Relaxed point defects in PbCa12O13 (I4/m)

Each is one defect in a periodic cell, named by the atoms that it adds and removes. Nearby atoms may have rearranged, and its site needn't be the most stable one. Unless it was free, the lattice is the bulk crystal's, which may come from another functional.

One O vacancy (Ca36O38Pb3, charge +2), relaxed in r2SCAN:
77
Lattice="6.1584 -6.1584 -7.2548 -6.1584 -6.1584 -7.2548 6.1584 6.1584 -7.2548" pbc="T T T"
Pb 6.158 -6.157 -21.643
O 3.714 -6.65 -16.935
Ca 3.302 -4.255 -16.927
O 5.668 -3.713 -16.935
Ca 8.06 -3.302 -16.928
O 6.158 -6.157 -14.807
Ca 1.903 -9.461 -14.515
O 1.416 -7.115 -14.512
Ca 3.756 -6.64 -14.541
Ca 0.964 -4.773 -14.522
O 3.336 -4.272 -14.506
Ca 5.676 -3.755 -14.54
O 8.043 -3.336 -14.506
O 0.491 -2.444 -14.506
Ca 2.857 -1.901 -14.515
O 5.202 -1.416 -14.511
Ca 7.546 -0.962 -14.523
O 9.873 -0.492 -14.506
Ca -0.506 -9.788 -12.093
O 1.857 -9.536 -12.094
O -0.955 -7.562 -12.094
Ca 1.411 -7.107 -12.094
O 3.708 -6.654 -12.093
Ca -1.41 -5.207 -12.093
O 0.956 -4.753 -12.094
Ca 3.319 -4.267 -12.094
O 5.664 -3.706 -12.094
Ca 8.048 -3.319 -12.094
O -1.856 -2.778 -12.093
Ca 0.507 -2.526 -12.094
O 2.781 -1.859 -12.093
Ca 5.208 -1.405 -12.094
O 7.561 -0.957 -12.094
Ca 9.788 -0.504 -12.093
Ca 2.529 0.507 -12.094
O 4.756 0.959 -12.094
Ca 7.109 1.407 -12.093
O 9.536 1.861 -12.094
Pb 0 0.001 -9.8
O -3.336 -8.042 -9.681
Ca -0.963 -7.542 -9.665
O 1.416 -7.115 -9.675
O -1.415 -5.199 -9.675
Ca 0.964 -4.773 -9.664
O 3.336 -4.272 -9.681
O 8.043 -3.336 -9.681
Ca -1.902 -2.853 -9.672
O 0.491 -2.443 -9.681
Ca 2.857 -1.901 -9.671
O 5.201 -1.417 -9.676
Ca 7.546 -0.962 -9.663
O 2.444 0.494 -9.68
Ca 4.771 0.964 -9.664
O 7.115 1.418 -9.675
O 4.274 3.338 -9.681
Ca 3.756 -6.64 -9.646
Ca -3.755 -5.674 -9.646
Ca 5.676 -3.755 -9.646
Ca 6.641 3.757 -9.646
O -3.713 -5.664 -7.253
Ca -1.387 -5.194 -7.268
O 0.957 -4.74 -7.256
Ca 3.302 -4.255 -7.261
O 5.668 -3.713 -7.252
O -1.883 -2.82 -7.251
Ca 0.483 -2.401 -7.286
O 2.823 -1.884 -7.251
Ca 5.195 -1.384 -7.268
Ca 2.403 0.484 -7.286
O 4.743 0.958 -7.257
Ca 4.257 3.305 -7.26
Ca -1.889 -2.837 -4.839
O 0.495 -2.45 -4.839
Ca 2.84 -1.89 -4.838
Pb 0.001 0.001 -4.839
O 2.452 0.498 -4.839
O 0.001 0.001 -2.127

One O vacancy (Ca36O38Pb3, charge +1, atomic moments summing to 0.6 μB), loosely relaxed in r2SCAN:
77
Lattice="6.1584 -6.1584 -7.2548 -6.1584 -6.1584 -7.2548 6.1584 6.1584 -7.2548" pbc="T T T"
Pb 6.158 -6.157 -17.076
O 3.68 -6.658 -16.944
Ca 3.303 -4.256 -16.931
O 5.66 -3.68 -16.943
Ca 8.057 -3.303 -16.932
Ca 1.898 -9.463 -14.509
O 1.416 -7.115 -14.512
Ca 3.773 -6.64 -14.537
Ca 0.965 -4.777 -14.524
O 3.337 -4.274 -14.51
Ca 5.679 -3.77 -14.536
O 8.043 -3.336 -14.51
O 0.5 -2.478 -14.499
Ca 2.856 -1.9 -14.51
O 5.199 -1.415 -14.51
Ca 7.54 -0.967 -14.525
O 9.837 -0.499 -14.499
Pb 0.002 0.001 -14.363
Ca -0.504 -9.807 -12.094
O 1.873 -9.511 -12.093
O -0.964 -7.562 -12.093
Ca 1.404 -7.108 -12.093
O 3.678 -6.654 -12.095
Ca -1.402 -5.205 -12.093
O 0.965 -4.752 -12.093
Ca 3.33 -4.266 -12.092
O 5.661 -3.678 -12.094
Ca 8.046 -3.33 -12.093
O -1.872 -2.802 -12.093
Ca 0.505 -2.507 -12.094
O 2.804 -1.872 -12.092
Ca 5.211 -1.4 -12.093
O 7.565 -0.964 -12.093
Ca 9.812 -0.504 -12.094
Ca 2.504 0.506 -12.095
O 4.752 0.966 -12.093
Ca 7.106 1.403 -12.094
O 9.513 1.875 -12.093
O -3.335 -8.041 -9.675
Ca -0.964 -7.539 -9.662
O 1.416 -7.114 -9.675
Ca 3.774 -6.64 -9.653
Ca -3.774 -5.675 -9.652
O -1.416 -5.2 -9.675
Ca 0.964 -4.775 -9.663
O 3.336 -4.275 -9.675
Ca 5.679 -3.77 -9.653
O 8.043 -3.336 -9.676
Ca -1.898 -2.853 -9.676
O 0.5 -2.475 -9.688
Ca 2.857 -1.902 -9.676
O 5.199 -1.415 -9.675
Ca 7.541 -0.967 -9.662
O 2.479 0.501 -9.689
Ca 4.776 0.969 -9.662
O 7.118 1.417 -9.676
O 4.274 3.338 -9.676
Ca 6.639 3.772 -9.652
O 0 0.001 -7.376
Ca -1.38 -5.189 -7.27
O 0.961 -4.742 -7.256
Ca 3.303 -4.255 -7.255
O -1.884 -2.819 -7.255
Ca 0.48 -2.387 -7.282
O 2.822 -1.881 -7.255
Ca 5.194 -1.38 -7.269
Ca 2.386 0.485 -7.281
O 4.743 0.958 -7.257
Ca 4.26 3.306 -7.254
O -3.676 -5.657 -7.244
O 5.659 -3.679 -7.244
Ca -1.888 -2.826 -4.837
O 0.497 -2.477 -4.839
Ca 2.829 -1.89 -4.837
Pb 0.001 0.002 -4.838
O 2.482 0.498 -4.839
O 0 0.001 -2.32

One Ca vacancy (Ca35O39Pb3, charge -2), relaxed in r2SCAN:
77
Lattice="6.1584 -6.1584 -7.2548 -6.1584 -6.1584 -7.2548 6.1584 6.1584 -7.2548" pbc="T T T"
O 6.141 -6.169 -19.343
O 3.636 -6.672 -16.94
Ca 3.32 -4.263 -16.935
O 5.666 -3.648 -16.933
Ca 8.06 -3.361 -16.877
Ca 1.872 -9.455 -14.514
O 1.385 -7.125 -14.513
Ca 3.726 -6.654 -14.514
O 5.959 -6.201 -14.518
Ca 0.98 -4.763 -14.513
O 3.346 -4.261 -14.513
Ca 5.736 -3.8 -14.514
O 7.999 -3.169 -14.515
O 0.507 -2.476 -14.513
Ca 2.868 -1.909 -14.513
O 5.181 -1.404 -14.513
Ca 7.539 -0.946 -14.513
O 9.832 -0.517 -14.513
Ca -1.441 -5.201 -12.153
Ca 8.061 -3.361 -12.153
Ca -0.485 -9.92 -12.098
O 1.873 -9.48 -12.11
O -0.98 -7.566 -12.095
Ca 1.371 -7.123 -12.094
O 3.637 -6.672 -12.087
O 0.97 -4.736 -12.08
Ca 3.32 -4.262 -12.091
O 5.667 -3.648 -12.096
O -1.893 -2.831 -12.097
Ca 0.481 -2.4 -12.097
O 2.821 -1.902 -12.108
Ca 5.192 -1.38 -12.097
O 7.562 -0.948 -12.08
Ca 9.919 -0.496 -12.08
Ca 2.389 0.487 -12.133
O 4.767 0.971 -12.11
Ca 7.12 1.398 -12.09
O 9.506 1.868 -12.079
O 2.495 0.502 -9.876
O -3.338 -8.062 -9.664
Ca -0.967 -7.538 -9.675
O 1.403 -7.106 -9.691
Ca 3.761 -6.653 -9.693
O 6.14 -6.169 -9.69
O -1.392 -5.187 -9.662
Ca 0.961 -4.761 -9.681
O 3.347 -4.29 -9.692
Ca 5.673 -3.762 -9.676
O 8.031 -3.323 -9.663
Ca -1.905 -2.844 -9.673
O 0.505 -2.486 -9.676
O 5.178 -1.408 -9.676
Ca 7.53 -0.966 -9.678
O 7.128 1.421 -9.691
O 4.264 3.329 -9.674
Ca 6.639 3.758 -9.677
Ca -3.769 -5.673 -9.641
Ca 2.843 -1.843 -9.621
Pb 0.099 0.019 -9.612
Ca 4.716 0.958 -9.62
O -3.642 -5.653 -7.259
Ca -1.376 -5.174 -7.259
O 0.956 -4.735 -7.258
Ca 3.315 -4.275 -7.258
O 5.661 -3.643 -7.259
O -1.901 -2.834 -7.258
Ca 0.524 -2.336 -7.259
O 2.844 -2.063 -7.258
Ca 5.103 -1.338 -7.259
O 4.917 0.997 -7.259
Ca 4.192 3.221 -7.258
Pb 6.133 6.131 -7.259
Ca 2.842 -1.842 -4.895
Pb 0.099 0.019 -4.908
Ca -1.904 -2.844 -4.842
O 0.504 -2.487 -4.841
O 2.496 0.502 -4.642

One Ca vacancy (Ca35O39Pb3, charge -1, atomic moments summing to 0.9 μB), loosely relaxed in r2SCAN:
77
Lattice="6.1584 -6.1584 -7.2548 -6.1584 -6.1584 -7.2548 6.1584 6.1584 -7.2548" pbc="T T T"
O 6.141 -6.17 -19.278
O 3.674 -6.664 -16.943
Ca 3.315 -4.262 -16.936
O 5.676 -3.686 -16.942
Ca 8.062 -3.345 -16.879
Ca 1.877 -9.451 -14.514
O 1.403 -7.119 -14.511
Ca 3.727 -6.65 -14.516
O 6.01 -6.185 -14.474
Ca 0.98 -4.761 -14.513
O 3.356 -4.267 -14.513
Ca 5.739 -3.774 -14.516
O 7.995 -3.153 -14.514
O 0.505 -2.461 -14.511
Ca 2.871 -1.913 -14.514
O 5.188 -1.408 -14.512
Ca 7.543 -0.93 -14.513
O 9.85 -0.517 -14.511
Ca -1.455 -5.205 -12.158
Ca 8.061 -3.341 -12.152
Ca -0.483 -9.917 -12.1
O 1.878 -9.475 -12.11
O -0.979 -7.563 -12.092
Ca 1.379 -7.119 -12.096
O 3.691 -6.66 -12.083
O 0.96 -4.741 -12.079
Ca 3.311 -4.261 -12.091
O 5.678 -3.705 -12.088
O -1.9 -2.84 -12.097
Ca 0.48 -2.407 -12.098
O 2.829 -1.906 -12.109
Ca 5.193 -1.384 -12.095
O 7.557 -0.943 -12.077
Ca 9.914 -0.492 -12.077
Ca 2.394 0.484 -12.14
O 4.76 0.966 -12.102
Ca 7.116 1.401 -12.085
O 9.498 1.873 -12.079
O 2.436 0.489 -9.871
O 6.139 -6.17 -9.788
O -3.333 -8.061 -9.665
Ca -0.966 -7.54 -9.677
O 1.402 -7.102 -9.695
Ca 3.752 -6.651 -9.69
O -1.405 -5.193 -9.675
Ca 0.956 -4.76 -9.686
O 3.342 -4.288 -9.693
Ca 5.673 -3.757 -9.669
O 8.033 -3.321 -9.666
Ca -1.909 -2.846 -9.675
O 0.498 -2.449 -9.684
O 5.181 -1.409 -9.681
Ca 7.536 -0.961 -9.676
O 7.119 1.421 -9.694
O 4.262 3.322 -9.676
Ca 6.64 3.748 -9.669
Ca -3.764 -5.674 -9.635
Ca 2.847 -1.859 -9.623
Pb 0.113 0.022 -9.591
Ca 4.706 0.953 -9.615
O -3.658 -5.656 -7.26
Ca -1.382 -5.175 -7.259
O 0.945 -4.722 -7.257
Ca 3.315 -4.283 -7.258
O 5.668 -3.663 -7.257
O -1.892 -2.826 -7.258
Ca 0.532 -2.354 -7.261
O 2.846 -2.071 -7.258
Ca 5.106 -1.346 -7.259
O 4.914 0.989 -7.258
Ca 4.19 3.219 -7.259
Pb 6.13 6.128 -7.262
Ca 2.85 -1.862 -4.896
Pb 0.104 0.02 -4.915
Ca -1.911 -2.851 -4.842
O 0.495 -2.431 -4.834
O 2.414 0.484 -4.658

One Pb vacancy (Ca36O39Pb2, charge -1, atomic moments summing to 0.9 μB), loosely relaxed in r2SCAN:
77
Lattice="6.1584 -6.1584 -7.2548 -6.1584 -6.1584 -7.2548 6.1584 6.1584 -7.2548" pbc="T T T"
O 3.699 -6.656 -16.941
Ca 3.301 -4.257 -16.931
O 5.662 -3.699 -16.94
Ca 8.058 -3.301 -16.931
Ca 1.84 -9.547 -14.511
O 1.429 -7.127 -14.511
Ca 3.742 -6.661 -14.511
Ca 0.965 -4.772 -14.51
O 3.353 -4.291 -14.511
Ca 5.66 -3.738 -14.511
O 8.029 -3.35 -14.512
O 0.521 -2.56 -14.511
Ca 2.771 -1.839 -14.511
O 5.191 -1.423 -14.51
Ca 7.546 -0.968 -14.51
O 9.756 -0.517 -14.511
Ca -0.47 -9.971 -12.171
Ca 0.474 -2.346 -12.171
Ca 9.975 -0.474 -12.171
Ca 2.345 0.474 -12.171
O 1.89 -9.496 -12.093
O -0.96 -7.561 -12.082
Ca 1.398 -7.13 -12.088
O 3.699 -6.656 -12.081
Ca -1.393 -5.186 -12.088
O 0.964 -4.755 -12.082
Ca 3.301 -4.256 -12.092
O 5.663 -3.698 -12.082
Ca 8.058 -3.301 -12.092
O -1.886 -2.821 -12.092
O 2.824 -1.886 -12.091
Ca 5.192 -1.395 -12.089
O 7.564 -0.96 -12.081
O 4.756 0.96 -12.081
Ca 7.129 1.395 -12.09
O 9.496 1.886 -12.091
O 0.001 0 -11.954
O -3.335 -8.044 -9.676
Ca -0.967 -7.554 -9.676
O 1.405 -7.118 -9.685
O -1.402 -5.198 -9.685
Ca 0.97 -4.763 -9.677
O 3.339 -4.273 -9.676
O 8.048 -3.338 -9.675
Ca -1.896 -2.857 -9.675
O 0.5 -2.459 -9.685
Ca 2.862 -1.901 -9.676
O 5.199 -1.402 -9.684
Ca 7.557 -0.972 -9.678
Pb 0.002 0 -9.7
O 2.463 0.498 -9.686
Ca 4.764 0.972 -9.678
O 7.122 1.403 -9.684
O 4.273 3.339 -9.675
Ca 3.814 -6.633 -9.596
Ca -3.811 -5.684 -9.597
Ca 5.688 -3.81 -9.597
Ca 6.633 3.81 -9.596
O -3.595 -5.642 -7.257
Ca -1.384 -5.19 -7.256
O 0.971 -4.735 -7.256
Ca 3.392 -4.319 -7.256
O 5.642 -3.598 -7.257
O -1.866 -2.808 -7.256
Ca 0.504 -2.42 -7.256
O 2.81 -1.867 -7.256
Ca 5.198 -1.386 -7.255
O 0.002 0 -7.262
Ca 2.42 0.503 -7.256
O 4.734 0.969 -7.256
Ca 4.324 3.389 -7.255
Ca -1.896 -2.857 -4.836
O 0.5 -2.46 -4.826
Ca 2.861 -1.902 -4.837
Pb 0.003 0 -4.828
O 2.464 0.498 -4.827
O 0.002 0 -2.567

One interstitial O atom (Ca36O40Pb3, charge -2), loosely relaxed in r2SCAN:
79
Lattice="6.1584 -6.1584 -7.2548 -6.1584 -6.1584 -7.2548 6.1584 6.1584 -7.2548" pbc="T T T"
O 3.485 -6.45 -17.16
Ca 3.293 -4.223 -16.944
O 5.597 -3.572 -16.91
Ca 8.017 -3.34 -16.906
Ca 1.848 -9.514 -14.468
O 1.389 -7.134 -14.52
Ca 3.712 -6.654 -14.487
Ca 0.978 -4.77 -14.52
O 3.337 -4.263 -14.503
Ca 5.68 -3.696 -14.525
O 8.098 -3.266 -14.509
O 0.521 -2.5 -14.539
Ca 2.854 -1.905 -14.518
O 5.189 -1.391 -14.511
Ca 7.542 -0.951 -14.527
O 9.79 -0.483 -14.541
O 6.402 -5.812 -14.449
O -0.018 -0.035 -12.165
O -0.97 -7.558 -12.096
Ca 1.38 -7.146 -12.088
O 3.636 -6.659 -12.072
Pb 6.165 -6.147 -12.149
Ca -1.37 -5.182 -12.098
O 0.975 -4.786 -12.128
Ca 3.307 -4.257 -12.092
O 5.662 -3.666 -12.075
Ca 8.059 -3.297 -12.115
O -1.881 -2.817 -12.121
Ca 0.509 -2.391 -12.118
O 2.865 -1.876 -12.138
Ca 5.201 -1.39 -12.092
O 7.543 -0.972 -12.134
Ca 9.918 -0.463 -12.126
Ca 2.375 0.475 -12.053
Ca 7.122 1.379 -12.088
O 9.476 1.932 -12.14
Ca -0.505 -9.948 -12.043
O 1.805 -9.523 -12.012
O 4.766 0.91 -12.03
O 0.778 -2.582 -9.899
O -3.354 -7.999 -9.694
Ca -0.97 -7.513 -9.676
O 1.414 -7.126 -9.687
Ca 3.769 -6.645 -9.684
Ca -3.766 -5.665 -9.682
O -1.404 -5.189 -9.679
Ca 0.985 -4.775 -9.692
O 3.385 -4.303 -9.68
Ca 5.683 -3.765 -9.675
O 8.025 -3.336 -9.681
Ca -1.927 -2.872 -9.711
Ca 2.897 -1.889 -9.689
O 5.229 -1.42 -9.667
Ca 7.543 -0.956 -9.694
O 2.594 0.504 -9.663
Ca 4.801 0.969 -9.663
O 7.1 1.45 -9.672
Ca 6.637 3.777 -9.689
Pb -0.052 -0.082 -9.572
O 4.272 3.347 -9.631
O -1.018 -1.547 -8.36
O -3.714 -5.738 -7.264
O 0.961 -4.757 -7.267
Ca 3.31 -4.25 -7.268
O 2.853 -1.864 -7.257
Ca 5.205 -1.388 -7.254
Ca 2.465 0.526 -7.272
Ca 4.272 3.336 -7.259
Pb 6.155 6.15 -7.258
Ca -1.425 -5.21 -7.217
O 5.617 -3.659 -7.238
Ca 0.521 -2.433 -7.236
O 4.798 0.978 -7.239
O -2.158 -3.156 -6.921
Ca 2.851 -1.886 -4.851
Ca -1.921 -2.882 -4.775
O 0.511 -2.519 -4.822
O 2.517 0.523 -4.826
O 0.018 0.013 -2.463

One interstitial O atom (Ca36O40Pb3, charge -1, atomic moments summing to 0.9 μB), loosely relaxed in r2SCAN:
79
Lattice="6.1584 -6.1584 -7.2548 -6.1584 -6.1584 -7.2548 6.1584 6.1584 -7.2548" pbc="T T T"
O 3.51 -6.467 -17.143
Ca 3.284 -4.233 -16.953
O 5.639 -3.674 -16.919
Ca 8.036 -3.325 -16.92
Ca 1.852 -9.494 -14.494
O 1.392 -7.122 -14.526
Ca 3.688 -6.599 -14.472
Ca 0.961 -4.763 -14.527
O 3.329 -4.251 -14.511
Ca 5.685 -3.707 -14.511
O 8.09 -3.275 -14.517
O 0.516 -2.488 -14.545
Ca 2.856 -1.898 -14.522
O 5.196 -1.396 -14.528
Ca 7.549 -0.953 -14.53
O 9.809 -0.485 -14.55
Pb 0.001 -0.008 -14.478
O 6.372 -5.848 -14.379
Ca -0.494 -9.935 -12.066
O 1.836 -9.516 -12.051
O -0.966 -7.571 -12.09
Ca 1.376 -7.14 -12.093
O 3.641 -6.657 -12.088
Pb 6.176 -6.131 -12.108
Ca -1.371 -5.19 -12.101
O 0.97 -4.776 -12.134
Ca 3.307 -4.251 -12.091
O 5.661 -3.661 -12.077
Ca 8.056 -3.296 -12.116
O -1.883 -2.818 -12.13
Ca 0.507 -2.398 -12.115
O 2.858 -1.876 -12.141
Ca 5.199 -1.387 -12.098
O 7.548 -0.968 -12.136
Ca 9.909 -0.46 -12.121
Ca 2.386 0.475 -12.074
Ca 7.122 1.375 -12.09
O 9.484 1.928 -12.141
O -0.004 -0.009 -11.976
O 4.749 0.928 -12.05
O 0.744 -2.565 -9.885
O -3.338 -8.013 -9.694
Ca -0.958 -7.543 -9.682
O 1.41 -7.131 -9.69
Ca 3.771 -6.642 -9.684
Ca -3.768 -5.672 -9.676
O -1.405 -5.207 -9.679
Ca 0.984 -4.774 -9.7
O 3.378 -4.299 -9.683
Ca 5.685 -3.761 -9.674
O 8.036 -3.332 -9.689
Ca -1.928 -2.887 -9.745
Ca 2.885 -1.901 -9.698
O 5.212 -1.408 -9.673
Ca 7.538 -0.95 -9.701
O 2.486 0.495 -9.668
Ca 4.77 0.964 -9.671
O 7.081 1.445 -9.677
O 4.268 3.336 -9.659
Ca 6.636 3.779 -9.687
Pb -0.06 -0.094 -9.585
O -1.037 -1.568 -8.316
O -3.703 -5.706 -7.27
O 0.964 -4.755 -7.27
Ca 3.319 -4.258 -7.272
O 5.633 -3.664 -7.256
O 2.86 -1.87 -7.261
Ca 5.204 -1.386 -7.258
Ca 2.447 0.522 -7.256
O 4.781 0.974 -7.254
Ca 4.268 3.332 -7.27
Ca -1.407 -5.217 -7.239
Ca 0.568 -2.439 -7.218
O -2.093 -3.085 -7.019
Ca -1.91 -2.866 -4.801
O 0.513 -2.514 -4.834
Ca 2.857 -1.889 -4.846
O 2.516 0.52 -4.825
O 0.011 0.009 -2.316

One interstitial Ca atom (Ca37O39Pb3, charge +2), loosely relaxed in r2SCAN:
79
Lattice="6.1584 -6.1584 -7.2548 -6.1584 -6.1584 -7.2548 6.1584 6.1584 -7.2548" pbc="T T T"
O 6.224 -6.091 -19.396
Pb 6.47 -5.723 -17.188
O 5.744 -3.624 -16.991
O 3.587 -6.735 -16.931
Ca 3.302 -4.31 -16.921
Ca 8.163 -3.176 -16.927
Ca 1.892 -9.484 -14.513
O 1.36 -7.125 -14.476
Ca 0.899 -4.75 -14.504
O 3.315 -4.262 -14.492
Ca 5.669 -3.772 -14.509
O 8.032 -3.362 -14.535
O 0.492 -2.493 -14.49
Ca 2.854 -1.917 -14.501
O 5.201 -1.438 -14.51
Ca 7.555 -0.981 -14.495
O 9.837 -0.53 -14.492
Ca 3.489 -6.493 -14.25
Ca -0.48 -9.86 -12.193
Ca -1.387 -5.262 -12.158
Ca 7.983 -3.339 -12.162
Ca 2.491 0.496 -12.197
O 1.901 -9.498 -12.094
O -0.971 -7.577 -12.097
O 0.943 -4.748 -12.093
O 5.638 -3.704 -12.111
O -1.904 -2.86 -12.14
Ca 0.482 -2.402 -12.074
O 2.81 -1.877 -12.074
Ca 5.192 -1.407 -12.092
O 7.573 -1.01 -12.078
Ca 9.924 -0.506 -12.076
O 4.784 0.952 -12.108
O 9.527 1.855 -12.077
Ca 1.338 -7.129 -12.033
O 3.605 -6.648 -12.023
Ca 3.278 -4.218 -12.034
Ca 7.152 1.303 -12.028
Ca -2.142 -3.189 -9.951
O -3.319 -8.099 -9.653
Ca -0.962 -7.555 -9.655
O 1.415 -7.106 -9.65
Ca 3.779 -6.623 -9.66
Ca -3.819 -5.781 -9.67
O -1.429 -5.274 -9.7
Ca 0.965 -4.802 -9.668
O 3.33 -4.268 -9.654
Ca 5.659 -3.777 -9.681
O 7.981 -3.411 -9.698
O 0.51 -2.573 -9.673
Ca 2.838 -1.916 -9.666
O 5.164 -1.422 -9.682
Ca 7.508 -1.006 -9.663
O 2.525 0.59 -9.735
Ca 4.791 0.96 -9.685
O 4.306 3.349 -9.676
Ca 6.648 3.725 -9.659
O 7.133 1.371 -9.647
Ca -0.933 -1.428 -8.578
O -3.633 -5.66 -7.287
Ca -1.363 -5.223 -7.265
Ca 3.372 -4.325 -7.252
O 5.671 -3.663 -7.282
Ca 5.183 -1.397 -7.281
O 0.012 0.011 -7.272
O 4.723 0.946 -7.278
Ca 4.259 3.3 -7.26
Pb 6.169 6.122 -7.28
O 1.003 -4.803 -7.219
O -1.884 -2.837 -7.212
O 2.855 -1.908 -7.23
Ca 2.392 0.473 -7.245
Ca 0.745 -2.601 -6.995
Ca -1.876 -2.86 -4.815
O 0.555 -2.568 -4.768
Ca 2.896 -1.924 -4.775
Pb -0.003 -0.015 -4.831
O 2.476 0.486 -4.834
O -0.005 -0.029 -2.449

One interstitial Pb atom (Ca36O39Pb4, charge +4), loosely relaxed in r2SCAN:
79
Lattice="6.1584 -6.1584 -7.2548 -6.1584 -6.1584 -7.2548 6.1584 6.1584 -7.2548" pbc="T T T"
O 6.115 -6.148 -19.426
O 3.75 -6.661 -16.964
Ca 3.327 -4.265 -16.955
O 5.702 -3.752 -17.01
Ca 8.101 -3.321 -16.978
Ca 5.745 -3.919 -14.691
O 5.348 -1.5 -14.683
Ca 7.703 -0.958 -14.678
Ca 1.917 -9.427 -14.593
Ca 3.79 -6.66 -14.551
O 1.473 -7.106 -14.534
Ca 1.055 -4.771 -14.475
O 3.405 -4.268 -14.516
O 8.065 -3.355 -14.53
O 0.52 -2.498 -14.527
Ca 2.868 -1.92 -14.527
O 9.926 -0.499 -14.535
Pb 5.658 -1.743 -12.51
Ca 2.127 0.646 -12.373
O 5.82 -4.047 -12.188
O 7.715 -0.997 -12.208
Ca -0.515 -9.892 -12.133
O 1.889 -9.455 -12.15
O -0.933 -7.574 -12.116
Ca 1.429 -7.129 -12.134
O 3.939 -6.621 -12.136
Ca -1.341 -5.238 -12.098
O 1.011 -4.786 -12.106
Ca 3.327 -4.259 -12.113
Ca 8.222 -3.425 -12.111
O -1.862 -2.866 -12.097
Ca 0.463 -2.451 -12.112
O 2.685 -1.902 -12.078
Ca 9.968 -0.488 -12.108
O 4.792 1.053 -12.135
Ca 7.141 1.393 -12.115
O 9.476 1.88 -12.102
Ca 3.934 -0.539 -10.953
Ca -0.93 -7.59 -9.756
O 1.492 -7.145 -9.756
Pb -0.004 -0.045 -9.756
O -3.297 -8.055 -9.677
Ca 3.81 -6.639 -9.734
Ca -3.716 -5.699 -9.68
O -1.405 -5.248 -9.709
Ca 0.939 -4.853 -9.713
O 3.368 -4.316 -9.688
Ca 5.71 -3.751 -9.676
O 8.052 -3.337 -9.731
Ca -1.885 -2.889 -9.683
O 0.454 -2.567 -9.661
Ca 7.581 -0.959 -9.678
O 2.572 0.544 -9.676
O 7.17 1.437 -9.704
O 4.326 3.391 -9.663
Ca 6.72 3.803 -9.67
O 5.249 -1.431 -9.524
Ca 2.657 -2.207 -9.448
Ca 4.945 1.253 -9.402
Pb 6.121 -6.18 -7.355
O -3.634 -5.666 -7.309
Ca -1.364 -5.201 -7.293
O 0.986 -4.779 -7.263
O 5.685 -3.717 -7.272
O -1.877 -2.84 -7.27
Ca 2.444 0.444 -7.294
Ca 3.336 -4.307 -7.22
Ca 0.443 -2.461 -7.246
O 2.81 -1.937 -7.226
Ca 5.228 -1.402 -7.232
O 4.773 0.973 -7.189
Ca 4.288 3.334 -7.215
O 0.046 -0.077 -7.057
Ca -1.909 -2.854 -4.858
Pb 0.056 -0.083 -4.889
O 2.327 0.397 -4.872
O 0.476 -2.305 -4.844
Ca 2.889 -1.926 -4.849
O 0.043 -0.002 -2.737

One interstitial Pb atom (Ca36O39Pb4, charge +2), loosely relaxed in r2SCAN:
79
Lattice="6.1584 -6.1584 -7.2548 -6.1584 -6.1584 -7.2548 6.1584 6.1584 -7.2548" pbc="T T T"
O 6.215 -6.088 -19.417
O 3.646 -6.664 -16.999
Pb 6.186 -6.102 -16.976
Ca 8.089 -3.273 -16.994
Ca 3.331 -4.235 -16.935
O 5.698 -3.645 -16.918
O 8.135 -3.213 -14.68
Ca 7.562 -0.817 -14.664
Pb 0.047 -12.266 -14.55
O 1.399 -7.082 -14.554
Ca 3.697 -6.638 -14.638
O 6.14 -6.174 -14.59
O 0.572 -2.432 -14.574
Ca 1.892 -9.446 -14.482
Ca 0.988 -4.734 -14.539
O 3.374 -4.274 -14.52
Ca 5.687 -3.739 -14.497
Ca 2.914 -1.928 -14.477
O 5.26 -1.397 -14.527
O 9.866 -0.469 -14.536
Pb 8.382 -2.857 -12.475
O 3.648 -6.733 -12.183
O -1.718 -2.661 -12.211
O 7.64 -0.774 -12.21
Ca -0.455 -9.858 -12.099
O 1.887 -9.485 -12.11
O -0.93 -7.523 -12.094
Ca 1.387 -7.089 -12.135
Ca -1.353 -5.161 -12.104
O 0.981 -4.713 -12.134
Ca 3.307 -4.238 -12.101
Ca 0.555 -2.346 -12.136
O 2.852 -1.86 -12.095
Ca 5.202 -1.358 -12.109
Ca 10.052 -0.3 -12.119
Ca 2.414 0.485 -12.1
O 4.774 0.962 -12.092
Ca 7.137 1.446 -12.1
O 9.513 1.955 -12.091
O 5.52 -3.614 -12.043
Ca 7.153 -4.668 -11.041
O -3.273 -8.064 -9.658
Ca -0.878 -7.553 -9.697
O 1.456 -7.068 -9.745
Ca 3.797 -6.604 -9.707
O -1.345 -5.168 -9.667
Ca 0.983 -4.724 -9.739
O 3.305 -4.234 -9.657
Ca -1.895 -2.823 -9.689
O 0.499 -2.463 -9.733
Ca 2.813 -1.818 -9.692
O 5.189 -1.337 -9.669
Ca 7.546 -0.94 -9.693
O 2.499 0.547 -9.664
Ca 4.785 0.994 -9.686
O 7.138 1.443 -9.7
O 4.328 3.38 -9.749
Ca 6.693 3.797 -9.715
Ca 5.434 -3.555 -9.45
O 8.03 -3.356 -9.511
Ca -3.476 -5.825 -9.446
Ca 0.503 -2.418 -7.383
Ca 4.415 3.375 -7.412
O 0.983 -4.694 -7.298
O -1.867 -2.794 -7.284
O 2.818 -1.835 -7.279
O 4.752 1.037 -7.257
O -3.573 -5.672 -7.2
Ca -1.322 -5.163 -7.222
Ca 3.283 -4.209 -7.225
O 5.611 -3.575 -7.201
Ca 5.191 -1.29 -7.221
Ca 2.421 0.508 -7.24
Pb -0.285 -0.396 -5.11
Ca -1.967 -2.953 -4.869
O 0.451 -2.504 -4.927
Ca 2.895 -1.87 -4.848
O 2.601 0.399 -4.792
O 0.012 0 -2.484
